Relaxed structures from a DFT study of an adatom of Bi on free-standing monolayer phosphorene

They can include metastable forms and reference structures, such as a clean host or a free molecule. Learned potentials proposed many of the starting structures, and made any amorphous part.

A slab (BiP144, net moment 1 μB), relaxed in HSE06:
145
Lattice="19.7035 0 0 0 27.4992 0 0 0 18" pbc="T T F"
P 3.316 4.232 6.949
P 1.647 7.297 6.937
P 4.939 7.299 6.932
P 8.221 7.295 6.933
P 11.502 7.288 6.939
P 14.782 7.287 6.945
P 18.064 7.292 6.943
P 0.002 8.763 6.921
P 3.292 8.765 6.918
P 6.581 8.768 6.917
P 9.864 8.762 6.922
P 13.142 8.758 6.925
P 16.421 8.759 6.925
P 1.64 11.875 6.91
P 4.924 11.874 6.909
P 8.209 11.873 6.908
P 11.493 11.872 6.908
P 14.776 11.873 6.909
P 18.06 11.874 6.91
P 3.282 13.344 6.912
P 6.566 13.343 6.91
P 9.85 13.342 6.909
P 13.134 13.342 6.908
P 16.417 13.343 6.91
P 19.701 13.344 6.912
P 8.199 16.45 6.929
P 11.479 16.448 6.926
P 1.633 16.458 6.936
P 4.917 16.457 6.934
P 14.766 16.451 6.924
P 18.055 16.457 6.932
P 9.839 17.92 6.941
P 13.12 17.918 6.938
P 16.408 17.922 6.944
P 4.941 2.741 6.987
P 8.22 2.706 7.006
P 11.505 2.687 7.027
P 14.792 2.686 7.048
P 18.07 2.715 7.049
P 1.679 2.751 7.007
P 0.005 4.19 6.992
P 6.598 4.198 6.964
P 9.87 4.164 6.987
P 13.149 4.153 7.003
P 16.417 4.175 7
P 3.275 17.928 6.957
P 6.56 17.924 6.951
P 19.695 17.929 6.959
P 1.619 21.046 7.035
P 4.921 21.014 6.999
P 8.187 21.047 7
P 11.468 21.039 6.985
P 14.744 21 6.967
P 18.056 21.023 7.006
P 6.541 22.509 7.038
P 9.831 22.514 7.02
P 13.121 22.494 7.004
P 16.394 22.469 7.001
P 3.277 22.493 7.057
P 19.68 22.517 7.108
P 4.892 25.624 7.136
P 8.187 25.625 7.076
P 11.489 25.622 7.065
P 14.785 25.614 7.103
P 19.697 27.043 7.14
P 6.539 27.091 7.091
P 9.84 27.088 7.066
P 13.142 27.084 7.084
P 16.436 27.073 7.141
P 18.056 25.593 7.227
P 3.255 27.093 7.185
P 1.632 25.618 7.253
P 3.303 5.047 9.025
P 6.582 5.036 9.035
P 9.86 5.027 9.048
P 1.656 6.512 9.026
P 4.946 6.512 9.02
P 8.224 6.501 9.021
P 11.502 6.494 9.028
P 14.78 6.499 9.035
P 18.069 6.507 9.033
P 0.002 9.593 8.994
P 3.288 9.592 8.992
P 6.573 9.593 8.992
P 9.856 9.594 8.995
P 13.138 9.593 8.997
P 16.421 9.594 8.997
P 1.645 11.06 8.989
P 4.929 11.06 8.988
P 8.214 11.062 8.989
P 11.497 11.063 8.99
P 14.779 11.062 8.99
P 18.063 11.061 8.99
P 6.563 14.15 8.993
P 9.846 14.147 8.992
P 3.279 14.15 8.994
P 13.129 14.151 8.99
P 16.412 14.153 8.991
P 19.697 14.152 8.994
P 1.637 15.619 9.006
P 4.921 15.618 9.004
P 8.205 15.616 9.001
P 11.486 15.618 8.999
P 14.77 15.62 8.997
P 18.054 15.62 9.003
P 3.274 18.708 9.049
P 6.562 18.708 9.042
P 9.838 18.715 9.029
P 13.115 18.708 9.026
P 16.397 18.705 9.034
P 11.478 20.182 9.048
P 14.756 20.175 9.041
P 9.843 0.437 9.132
P 6.552 0.479 9.141
P 0.041 0.578 9.104
P 8.214 1.922 9.1
P 11.492 1.9 9.118
P 14.775 1.907 9.146
P 1.698 2.041 9.121
P 4.94 1.98 9.087
P 0.013 5.044 9.052
P 13.143 5.025 9.06
P 16.427 5.037 9.059
P 19.687 18.707 9.053
P 1.629 20.174 9.088
P 4.918 20.174 9.066
P 8.198 20.182 9.061
P 18.039 20.171 9.069
P 16.379 23.221 9.096
P 6.553 23.297 9.133
P 9.836 23.305 9.11
P 13.114 23.282 9.098
P 8.192 24.773 9.141
P 11.485 24.765 9.127
P 13.135 0.43 9.152
P 16.425 0.439 9.2
P 3.293 0.508 9.224
P 18.024 1.971 9.166
P 3.291 23.24 9.16
P 19.651 23.222 9.229
P 14.772 24.725 9.152
P 4.899 24.755 9.193
P 1.595 24.71 9.29
P 18.009 24.713 9.287
Bi 0.514 26.584 11.092

A slab (BiP144, net moment 1 μB), relaxed in HSE06:
145
Lattice="19.7035 0 0 0 27.4992 0 0 0 18" pbc="T T F"
P 8.219 7.284 6.949
P 11.5 7.282 6.95
P 0.004 8.744 6.929
P 3.285 8.746 6.928
P 16.423 8.746 6.927
P 6.573 8.751 6.922
P 9.86 8.755 6.922
P 13.14 8.752 6.924
P 1.639 11.865 6.886
P 4.922 11.865 6.886
P 8.206 11.866 6.885
P 11.489 11.867 6.884
P 14.773 11.866 6.884
P 18.057 11.865 6.884
P 3.28 13.335 6.881
P 6.563 13.336 6.881
P 9.847 13.337 6.88
P 13.131 13.337 6.879
P 16.415 13.336 6.878
P 19.7 13.335 6.879
P 14.758 16.45 6.892
P 1.634 16.455 6.895
P 4.919 16.459 6.901
P 8.198 16.46 6.902
P 11.476 16.456 6.899
P 18.048 16.453 6.891
P 3.275 17.926 6.925
P 6.558 17.931 6.929
P 9.838 17.93 6.924
P 13.118 17.924 6.916
P 16.401 17.919 6.913
P 19.692 17.921 6.918
P 4.947 2.737 7.044
P 8.218 2.712 7.048
P 3.285 4.183 7.039
P 6.595 4.206 7.003
P 9.87 4.167 7.02
P 13.151 4.158 7.031
P 16.42 4.19 7.027
P 1.645 7.274 6.966
P 4.932 7.28 6.954
P 14.78 7.279 6.957
P 18.065 7.276 6.961
P 1.631 21.032 6.997
P 4.923 21.046 7.006
P 14.741 21.023 6.969
P 18.024 20.99 6.952
P 8.19 21.067 7.011
P 11.468 21.056 6.994
P 9.834 22.533 7.046
P 13.118 22.514 7.023
P 16.398 22.479 7.001
P 19.662 22.47 7.021
P 1.661 2.689 7.144
P 11.507 2.692 7.061
P 14.798 2.697 7.074
P 18.064 2.712 7.091
P 0.018 4.159 7.062
P 3.27 22.506 7.066
P 6.548 22.534 7.067
P 8.197 25.631 7.126
P 11.499 25.627 7.104
P 14.799 25.623 7.125
P 6.555 27.101 7.149
P 9.85 27.092 7.11
P 13.152 27.089 7.116
P 4.904 25.641 7.181
P 18.085 25.621 7.216
P 1.645 25.671 7.176
P 16.446 27.089 7.172
P 0.005 27.096 7.29
P 3.285 27.121 7.269
P 8.225 6.512 9.044
P 11.502 6.505 9.044
P -0.001 9.6 8.992
P 3.285 9.599 8.991
P 6.57 9.599 8.988
P 9.854 9.601 8.988
P 13.135 9.602 8.988
P 16.419 9.6 8.99
P 1.642 11.066 8.972
P 4.927 11.066 8.971
P 8.21 11.067 8.97
P 11.494 11.071 8.971
P 14.777 11.068 8.97
P 18.061 11.068 8.971
P 6.561 14.149 8.961
P 9.843 14.148 8.96
P 13.126 14.149 8.959
P 3.276 14.15 8.96
P 16.41 14.151 8.957
P 19.695 14.151 8.958
P 1.634 15.617 8.965
P 4.918 15.617 8.97
P 8.202 15.617 8.971
P 11.484 15.617 8.968
P 14.767 15.617 8.964
P 18.052 15.618 8.963
P 3.27 18.699 9.02
P 6.559 18.706 9.024
P 9.838 18.711 9.018
P 13.116 18.704 9.009
P 16.394 18.694 9.007
P 19.683 18.694 9.012
P 1.623 20.162 9.05
P 11.479 20.178 9.048
P 14.758 20.169 9.033
P 18.037 20.159 9.022
P 8.226 1.932 9.144
P 4.96 1.991 9.141
P 0.006 5.045 9.11
P 3.299 5.049 9.096
P 6.583 5.045 9.071
P 9.862 5.038 9.078
P 13.143 5.037 9.085
P 16.422 5.045 9.088
P 1.651 6.513 9.066
P 4.942 6.515 9.051
P 14.779 6.512 9.054
P 18.066 6.511 9.059
P 4.912 20.168 9.058
P 8.196 20.179 9.06
P 16.4 23.227 9.107
P 19.641 23.166 9.141
P 9.848 23.304 9.144
P 13.127 23.283 9.123
P 1.594 24.629 9.135
P 9.855 0.447 9.173
P 13.149 0.439 9.182
P 6.568 0.487 9.199
P 16.441 0.457 9.23
P 11.505 1.907 9.153
P 14.788 1.915 9.171
P 18.049 1.973 9.197
P 3.314 23.235 9.188
P 6.563 23.297 9.171
P 14.788 24.727 9.171
P 4.914 24.765 9.235
P 8.204 24.774 9.189
P 11.497 24.767 9.166
P 0.042 0.501 9.328
P 3.329 0.5 9.331
P 1.688 1.993 9.268
P 18.046 24.698 9.251
Bi 1.114 26.122 11.122

A slab (BiP144, charge -1), relaxed in HSE06:
145
Lattice="19.7035 0 0 0 27.4992 0 0 0 18" pbc="T T F"
P 1.648 11.866 6.846
P 4.93 11.864 6.846
P 8.214 11.862 6.847
P 11.501 11.86 6.846
P 14.786 11.863 6.844
P 18.069 11.865 6.845
P 0.006 13.337 6.835
P 3.29 13.336 6.834
P 6.573 13.333 6.834
P 9.858 13.329 6.835
P 13.143 13.331 6.832
P 16.427 13.335 6.832
P 8.221 16.431 6.847
P 11.502 16.439 6.848
P 1.647 7.279 6.936
P 4.936 7.28 6.937
P 8.215 7.279 6.939
P 11.495 7.278 6.939
P 14.774 7.279 6.937
P 18.061 7.279 6.934
P 0.003 8.747 6.894
P 3.291 8.747 6.897
P 9.856 8.749 6.903
P 16.417 8.748 6.896
P 6.577 8.752 6.9
P 13.133 8.751 6.9
P 1.644 16.469 6.862
P 4.931 16.455 6.852
P 14.791 16.458 6.851
P 18.075 16.471 6.863
P 0.008 17.947 6.901
P 3.291 17.933 6.882
P 6.584 17.912 6.871
P 9.859 17.906 6.865
P 13.139 17.917 6.871
P 16.43 17.936 6.883
P 4.962 20.943 6.919
P 9.851 4.148 7.048
P 0.001 4.187 7.032
P 3.311 4.208 7.014
P 6.58 4.167 7.039
P 13.127 4.155 7.047
P 16.39 4.206 7.018
P 8.219 21.036 6.957
P 11.501 21.048 6.962
P 14.776 21.011 6.956
P 1.618 21.072 7.027
P 18.104 21.09 7.038
P 3.333 22.453 7.015
P 6.554 22.473 7
P 9.854 22.511 7.013
P 13.151 22.503 7.021
P 16.412 22.499 7.047
P 1.666 2.736 7.089
P 4.925 2.71 7.092
P 8.207 2.685 7.097
P 11.491 2.681 7.1
P 14.78 2.7 7.101
P 18.039 2.739 7.086
P 8.181 25.634 7.141
P 11.497 25.634 7.142
P 0.019 22.592 7.209
P 4.879 25.623 7.234
P 14.8 25.626 7.215
P 6.524 27.091 7.194
P 9.839 27.091 7.158
P 13.154 27.091 7.183
P -0.002 27.037 7.252
P 3.23 27.076 7.329
P 16.455 27.075 7.283
P 18.067 25.597 7.422
P 1.621 25.602 7.503
P 1.646 11.073 8.934
P 4.93 11.074 8.935
P 8.215 11.078 8.937
P 11.499 11.079 8.936
P 14.783 11.075 8.933
P 18.067 11.073 8.933
P 6.573 14.148 8.912
P 9.862 14.137 8.915
P 13.146 14.148 8.91
P 0.007 14.154 8.914
P 3.29 14.152 8.913
P 16.428 14.152 8.911
P 1.649 15.621 8.928
P 4.933 15.618 8.922
P 8.222 15.607 8.919
P 11.5 15.609 8.919
P 14.786 15.617 8.92
P 18.068 15.62 8.928
P 1.645 6.528 9.038
P 4.936 6.528 9.039
P 8.214 6.52 9.04
P 11.493 6.518 9.04
P 14.771 6.529 9.039
P 18.062 6.527 9.035
P 0.004 9.606 8.955
P 3.289 9.606 8.958
P 6.574 9.609 8.961
P 9.857 9.611 8.962
P 13.139 9.61 8.96
P 16.424 9.607 8.956
P 0.01 18.699 9.006
P 3.294 18.69 8.981
P 6.584 18.671 8.967
P 9.86 18.684 8.958
P 13.138 18.683 8.966
P 16.426 18.695 8.982
P 4.947 20.145 8.996
P 8.218 20.145 9.005
P 11.499 20.15 9.006
P 14.777 20.153 9.013
P 0.002 5.059 9.083
P 3.291 5.063 9.073
P 6.572 5.054 9.088
P 9.853 5.05 9.092
P 13.135 5.054 9.091
P 16.415 5.064 9.074
P 1.659 20.164 9.065
P 18.065 20.163 9.067
P 3.279 23.157 9.106
P 6.547 23.227 9.111
P 9.845 23.264 9.114
P 13.129 23.251 9.131
P 9.841 0.437 9.224
P 6.541 0.468 9.247
P 13.143 0.457 9.241
P 19.7 0.611 9.181
P 8.204 1.915 9.196
P 11.485 1.909 9.197
P 14.77 1.949 9.21
P 4.922 1.97 9.204
P 18.011 2.044 9.209
P 1.673 2.056 9.215
P 16.4 23.199 9.154
P 4.881 24.651 9.24
P 8.181 24.706 9.17
P 11.491 24.725 9.18
P 14.785 24.692 9.241
P 16.43 0.495 9.316
P 3.26 0.508 9.355
P 19.7 23.224 9.362
P 18.036 24.706 9.479
P 1.621 24.759 9.567
Bi 0.184 26.636 11.168

A slab (BiP144, charge +1), relaxed in rev-vdW-DF2:
145
Lattice="19.8523 0 0 0 27.2467 0 0 0 18" pbc="T T F"
P 1.711 2.742 7.014
P 5.009 2.74 6.974
P 8.312 2.685 7.016
P 3.361 4.248 6.983
P 6.685 4.216 6.994
P 9.983 4.159 7.041
P 4.992 7.226 7.046
P 8.304 7.217 7.05
P 18.146 20.726 6.991
P 11.525 20.816 7.047
P 14.823 20.758 7.002
P 16.499 22.235 6.982
P 19.794 22.234 7.023
P 13.196 22.29 7.023
P 14.891 25.349 7.05
P 1.665 25.402 7.021
P 11.581 25.361 7.05
P 19.84 26.818 7.021
P 6.618 26.87 7.043
P 9.929 26.86 7.048
P 11.623 2.647 7.065
P 14.93 2.622 7.116
P 18.255 2.643 7.133
P 13.287 4.13 7.083
P 16.584 4.113 7.117
P 0.011 4.184 7.055
P 1.67 7.221 7.063
P 11.609 7.201 7.069
P 14.914 7.196 7.086
P 18.21 7.209 7.085
P 0.007 8.707 7.065
P 3.328 8.713 7.05
P 6.65 8.716 7.051
P 9.962 8.705 7.065
P 13.262 8.692 7.078
P 16.556 8.7 7.08
P 1.655 11.743 7.074
P 4.967 11.742 7.073
P 8.275 11.741 7.075
P 11.581 11.741 7.078
P 14.886 11.741 7.08
P 18.196 11.742 7.079
P -0.002 13.234 7.076
P 3.31 13.235 7.078
P 6.62 13.235 7.079
P 9.926 13.236 7.079
P 13.232 13.236 7.078
P 16.539 13.234 7.076
P 1.647 16.269 7.07
P 4.95 16.277 7.084
P 8.245 16.284 7.083
P 11.545 16.271 7.071
P 14.856 16.26 7.059
P 18.178 16.263 7.058
P 3.296 17.768 7.091
P 6.593 17.781 7.092
P 9.897 17.775 7.076
P 13.202 17.759 7.058
P 16.515 17.75 7.055
P 19.836 17.755 7.07
P 1.643 20.793 7.063
P 8.219 20.846 7.087
P 4.921 20.863 7.123
P 3.251 22.334 7.14
P 9.884 22.328 7.069
P 6.576 22.353 7.119
P 18.187 25.329 7.071
P 4.956 25.377 7.072
P 8.266 25.368 7.064
P 16.552 26.842 7.075
P 3.32 26.889 7.065
P 13.243 26.853 7.066
P 0.121 0.502 9.072
P 8.297 1.913 9.147
P 5.012 1.983 9.104
P 6.653 4.944 9.137
P 3.35 4.958 9.129
P 14.854 20.032 9.145
P 18.157 20.017 9.137
P 16.496 22.992 9.112
P 1.535 24.479 9.078
P 16.563 0.322 9.221
P 6.623 0.449 9.151
P 9.931 0.397 9.171
P 13.243 0.354 9.204
P 3.367 0.478 9.176
P 14.914 1.839 9.241
P 11.603 1.871 9.192
P 1.758 2.021 9.153
P 9.954 4.927 9.171
P 13.263 4.92 9.205
P 16.577 4.934 9.228
P 0.037 4.953 9.179
P 1.691 6.446 9.185
P 5.006 6.446 9.167
P 8.309 6.432 9.172
P 11.61 6.417 9.193
P 14.914 6.419 9.214
P 18.225 6.435 9.212
P 0.01 9.475 9.191
P 3.322 9.47 9.182
P 6.633 9.468 9.185
P 9.941 9.468 9.195
P 13.247 9.472 9.204
P 16.552 9.477 9.204
P 1.666 10.964 9.197
P 4.977 10.961 9.195
P 8.286 10.962 9.199
P 11.592 10.965 9.204
P 14.896 10.97 9.208
P 18.207 10.969 9.204
P 3.3 14.004 9.205
P 6.611 14.003 9.208
P 9.914 14.008 9.206
P 13.22 14.011 9.203
P 16.53 14.013 9.2
P 19.841 14.009 9.2
P 1.645 15.499 9.196
P 4.955 15.496 9.207
P 8.259 15.502 9.208
P 11.564 15.505 9.201
P 14.873 15.506 9.192
P 18.185 15.504 9.188
P 3.282 18.54 9.218
P 13.197 18.544 9.18
P 16.501 18.529 9.175
P 19.816 18.529 9.192
P 6.592 18.558 9.219
P 9.896 18.56 9.2
P 1.617 20.022 9.187
P 4.929 20.043 9.233
P 11.552 20.049 9.178
P 8.243 20.057 9.21
P 19.751 22.956 9.161
P 6.593 23.14 9.243
P 9.903 23.105 9.195
P 13.209 23.063 9.153
P 14.884 24.526 9.158
P 18.141 24.498 9.185
P 8.264 24.624 9.204
P 11.576 24.58 9.175
P 4.945 24.658 9.221
P 18.203 1.851 9.288
P 3.305 23.129 9.293
Bi 0.815 26.115 11.026

A slab (BiP144, net moment 1 μB), relaxed in rev-vdW-DF2:
145
Lattice="19.8523 0 0 0 27.2467 0 0 0 18" pbc="T T F"
P 1.646 16.276 6.943
P 11.557 16.269 6.946
P 14.867 16.265 6.937
P 18.184 16.271 6.938
P 13.213 17.762 6.943
P 16.522 17.76 6.941
P 18.159 20.761 6.948
P 4.987 2.715 7.019
P 8.287 2.671 7.043
P 9.955 4.148 7.036
P 0.009 4.176 7.042
P 3.342 4.223 7
P 6.658 4.197 7.005
P 1.662 7.206 7.006
P 4.98 7.212 6.997
P 8.289 7.209 6.999
P 11.594 7.201 7.008
P 14.899 7.196 7.018
P 18.2 7.204 7.012
P 0.003 8.696 6.986
P 3.318 8.699 6.982
P 6.635 8.706 6.983
P 9.945 8.7 6.991
P 13.247 8.694 6.996
P 16.546 8.697 6.995
P 1.653 11.736 6.963
P 4.962 11.734 6.964
P 8.27 11.735 6.967
P 11.579 11.735 6.968
P 14.887 11.734 6.968
P 18.194 11.735 6.965
P 3.307 13.228 6.955
P 6.615 13.229 6.958
P 9.923 13.228 6.958
P 13.232 13.228 6.956
P 16.54 13.229 6.954
P 19.849 13.228 6.953
P 4.956 16.275 6.952
P 8.255 16.277 6.952
P 3.302 17.769 6.96
P 6.603 17.776 6.965
P 9.907 17.77 6.955
P 19.84 17.766 6.952
P 1.641 20.807 6.992
P 4.956 20.816 7.007
P 11.546 20.837 6.983
P 14.842 20.787 6.951
P 8.241 20.852 7.006
P 3.291 22.305 7.048
P 9.9 22.34 7.027
P 13.214 22.314 6.999
P 16.514 22.269 6.974
P 19.807 22.272 7.015
P 11.601 2.646 7.069
P 14.917 2.643 7.092
P 1.695 2.712 7.058
P 18.211 2.679 7.09
P 13.261 4.133 7.055
P 16.546 4.167 7.056
P 6.583 22.342 7.053
P 4.934 25.382 7.134
P 8.252 25.376 7.084
P 11.581 25.372 7.067
P 14.906 25.366 7.089
P 6.595 26.872 7.102
P 9.919 26.864 7.077
P 13.248 26.861 7.091
P 16.567 26.856 7.139
P 1.651 25.401 7.151
P 18.205 25.352 7.184
P 19.85 26.84 7.158
P 3.297 26.886 7.198
P 3.331 4.978 9.131
P 6.637 4.966 9.132
P 11.595 6.443 9.141
P 1.671 6.466 9.144
P 4.988 6.466 9.13
P 8.293 6.455 9.131
P 18.213 6.46 9.15
P 0.004 9.487 9.108
P 3.312 9.485 9.105
P 6.624 9.487 9.106
P 9.933 9.488 9.111
P 13.238 9.49 9.114
P 16.547 9.49 9.114
P 1.657 10.979 9.097
P 4.966 10.977 9.097
P 8.277 10.98 9.099
P 11.584 10.985 9.101
P 14.892 10.983 9.103
P 18.203 10.981 9.1
P 3.299 14.009 9.079
P 6.61 14.007 9.083
P 9.918 14.005 9.081
P 13.224 14.01 9.078
P 16.535 14.013 9.076
P 19.844 14.011 9.077
P 1.646 15.502 9.072
P 4.954 15.499 9.078
P 8.264 15.499 9.078
P 11.568 15.501 9.074
P 14.878 15.503 9.068
P 18.19 15.504 9.068
P 3.288 18.519 9.096
P 6.606 18.525 9.1
P 9.908 18.534 9.085
P 13.209 18.522 9.073
P 16.513 18.511 9.073
P 19.83 18.512 9.088
P 1.63 20.008 9.108
P 4.944 20.01 9.12
P 8.253 20.026 9.113
P 11.562 20.023 9.095
P 14.864 20.01 9.076
P 18.169 19.998 9.077
P 16.511 22.978 9.121
P 13.22 23.05 9.142
P 9.923 0.403 9.198
P 13.245 0.389 9.217
P 6.604 0.454 9.207
P 0.074 0.553 9.202
P 8.283 1.916 9.179
P 11.589 1.887 9.201
P 14.902 1.89 9.231
P 4.991 1.991 9.161
P 1.721 2.059 9.223
P 0.018 4.97 9.16
P 9.94 4.954 9.151
P 13.249 4.951 9.166
P 16.559 4.967 9.171
P 14.896 6.452 9.154
P 19.778 22.908 9.184
P 3.322 23.012 9.22
P 6.6 23.076 9.198
P 9.912 23.08 9.166
P 1.573 24.413 9.18
P 14.898 24.512 9.184
P 4.934 24.568 9.246
P 8.256 24.577 9.201
P 11.579 24.562 9.179
P 16.565 0.397 9.262
P 3.325 0.492 9.304
P 18.177 1.954 9.254
P 18.175 24.475 9.279
Bi 0.833 26.097 11.063

A slab (BiP144, charge -1), relaxed in rev-vdW-DF2:
145
Lattice="19.8523 0 0 0 27.2467 0 0 0 18" pbc="T T F"
P 1.654 11.745 6.834
P 4.96 11.743 6.834
P 8.269 11.741 6.834
P 11.583 11.741 6.834
P 14.892 11.743 6.834
P 18.198 11.745 6.834
P 0 13.24 6.827
P 3.307 13.239 6.826
P 6.615 13.237 6.827
P 9.926 13.234 6.829
P 13.237 13.237 6.827
P 16.545 13.239 6.826
P 1.659 7.201 6.898
P 4.972 7.201 6.9
P 8.273 7.199 6.9
P 11.579 7.199 6.9
P 14.881 7.2 6.9
P 18.193 7.201 6.897
P 0 8.691 6.859
P 3.315 8.694 6.864
P 6.624 8.699 6.868
P 9.926 8.695 6.871
P 13.228 8.698 6.868
P 16.537 8.694 6.864
P 1.65 16.303 6.867
P 4.96 16.29 6.856
P 8.274 16.273 6.851
P 11.578 16.273 6.851
P 14.892 16.29 6.856
P 18.202 16.303 6.867
P 0 17.802 6.901
P 3.309 17.792 6.885
P 6.622 17.776 6.877
P 9.926 17.769 6.871
P 13.23 17.776 6.877
P 16.543 17.792 6.885
P 4.986 20.77 6.948
P 1.681 2.704 7.027
P 18.171 2.704 7.027
P 6.629 4.137 6.996
P 9.926 4.12 7.002
P 13.224 4.134 6.997
P 0 4.177 6.97
P 3.344 4.196 6.961
P 16.508 4.195 6.962
P 1.633 20.847 7.019
P 8.272 20.843 6.967
P 11.58 20.844 6.967
P 14.867 20.774 6.951
P 18.218 20.846 7.019
P 3.333 22.286 7.025
P 6.602 22.313 7.017
P 9.926 22.338 7.02
P 13.249 22.314 7.018
P 16.521 22.289 7.027
P 8.27 2.631 7.058
P 11.581 2.63 7.059
P 4.959 2.659 7.057
P 14.894 2.657 7.058
P 8.253 25.377 7.119
P 11.596 25.377 7.119
P 9.925 26.861 7.124
P -0.001 22.373 7.154
P 4.925 25.369 7.199
P 14.925 25.369 7.197
P 0 26.789 7.194
P 6.583 26.86 7.156
P 13.267 26.86 7.154
P 3.262 26.846 7.268
P 16.589 26.845 7.262
P 1.644 25.339 7.417
P 18.207 25.339 7.412
P 1.654 6.486 9.044
P 4.973 6.487 9.045
P 8.275 6.475 9.044
P 11.577 6.475 9.044
P 14.879 6.487 9.045
P 18.198 6.486 9.043
P 0 9.494 8.977
P 3.309 9.496 8.98
P 6.619 9.5 8.983
P 9.926 9.501 8.984
P 13.233 9.5 8.982
P 16.543 9.496 8.98
P 1.653 10.986 8.968
P 4.962 10.988 8.968
P 8.272 10.994 8.968
P 11.58 10.994 8.967
P 14.89 10.988 8.968
P 18.199 10.986 8.968
P 0 14.003 8.96
P 3.306 14.002 8.958
P 6.615 13.998 8.957
P 9.926 13.986 8.958
P 13.237 13.998 8.956
P 16.546 14.002 8.958
P 1.654 15.494 8.983
P 4.962 15.492 8.974
P 8.275 15.483 8.969
P 11.577 15.483 8.969
P 14.89 15.491 8.974
P 18.198 15.494 8.983
P 3.309 18.503 9.033
P 6.626 18.49 9.019
P 9.926 18.501 9.012
P 13.226 18.491 9.019
P 16.542 18.503 9.033
P 0 4.991 9.079
P 3.314 4.999 9.072
P 6.62 4.987 9.092
P 9.926 4.982 9.094
P 13.232 4.986 9.092
P 16.538 4.999 9.072
P 0 18.506 9.056
P 1.658 19.998 9.116
P 4.973 19.984 9.063
P 8.273 19.988 9.061
P 11.579 19.989 9.062
P 14.879 19.985 9.064
P 18.193 19.997 9.116
P 9.925 0.416 9.238
P 0.001 0.627 9.155
P 8.271 1.916 9.206
P 11.58 1.915 9.206
P 4.961 1.969 9.218
P 14.89 1.966 9.219
P 1.693 2.078 9.204
P 18.157 2.073 9.204
P 3.324 22.943 9.176
P 16.528 22.947 9.178
P 6.61 23.024 9.172
P 13.24 23.026 9.173
P 9.925 23.053 9.165
P 8.257 24.53 9.214
P 11.593 24.532 9.214
P 6.595 0.444 9.259
P 13.255 0.442 9.258
P 3.278 0.491 9.346
P 16.572 0.488 9.34
P -0.002 22.94 9.349
P 4.932 24.48 9.277
P 14.917 24.483 9.275
P 1.644 24.479 9.519
P 18.206 24.481 9.515
Bi 0.033 26.404 11.174
